Relaxed structures from a DFT study of gaseous B(OiPr)3; name: triisopropoxyborane

They can include metastable forms and fragments. An ion may have rearranged or come apart. Learned potentials proposed many of the starting structures.

The neutral form of B(OiPr)3 (1 B, 9 C, 21 H and 3 O atoms, singlet), relaxed in ωB97X-D3(BJ):
34
pbc="F F F"
B 0.032 -0.205 -0.226
C -0.962 2.697 -1.021
C -1.002 1.373 -1.775
C -2.2 1.263 -2.707
O -1.088 0.289 -0.84
H -1.873 2.815 -0.413
H -0.899 3.542 -1.724
H -0.085 2.735 -0.358
H -0.071 1.262 -2.356
H -2.175 2.061 -3.466
H -2.202 0.291 -3.222
H -3.137 1.354 -2.135
C 2.607 0.517 1.472
C 2.448 -0.17 0.121
C 3.617 0.097 -0.815
O 1.263 0.312 -0.527
H 1.741 0.303 2.116
H 3.515 0.161 1.984
H 2.687 1.607 1.337
H 2.343 -1.256 0.281
H 4.557 -0.276 -0.377
H 3.461 -0.403 -1.783
H 3.721 1.179 -0.997
C -1.131 -3.197 1.503
C -1.359 -1.767 1.033
C -2.007 -0.894 2.1
O -0.079 -1.225 0.681
H -0.478 -3.208 2.39
H -2.087 -3.674 1.767
H -0.649 -3.792 0.712
H -1.998 -1.771 0.135
H -1.37 -0.855 2.999
H -2.15 0.13 1.724
H -2.991 -1.297 2.387

The cation of B(OiPr)3 (1 B, 9 C, 21 H and 3 O atoms, charge +1, doublet), relaxed in ωB97X-D3(BJ):
34
pbc="F F F"
B -0.292 -0.219 -0.171
C -1.513 2.932 -0.845
C -1.156 1.62 -1.459
C -1.426 1.306 -2.893
O -1.329 0.527 -0.589
H -2.608 2.994 -0.688
H -1.223 3.761 -1.506
H -1.035 3.068 0.137
H 0.976 1.06 -1.146
H -1.132 2.147 -3.538
H -0.897 0.398 -3.224
H -2.508 1.127 -3.046
C 2.547 0.608 1.201
C 2.361 -0.185 -0.072
C 3.394 0.046 -1.151
O 1.018 0.199 -0.675
H 1.731 0.418 1.913
H 3.488 0.292 1.676
H 2.618 1.687 0.996
H 2.21 -1.252 0.131
H 4.373 -0.282 -0.773
H 3.167 -0.532 -2.058
H 3.478 1.115 -1.404
C -1.264 -3.308 1.408
C -1.489 -1.82 1.223
C -1.763 -1.072 2.515
O -0.264 -1.274 0.622
H -0.428 -3.488 2.102
H -2.169 -3.771 1.828
H -1.04 -3.796 0.448
H -2.305 -1.644 0.503
H -0.931 -1.207 3.223
H -1.907 0.004 2.33
H -2.68 -1.459 2.984
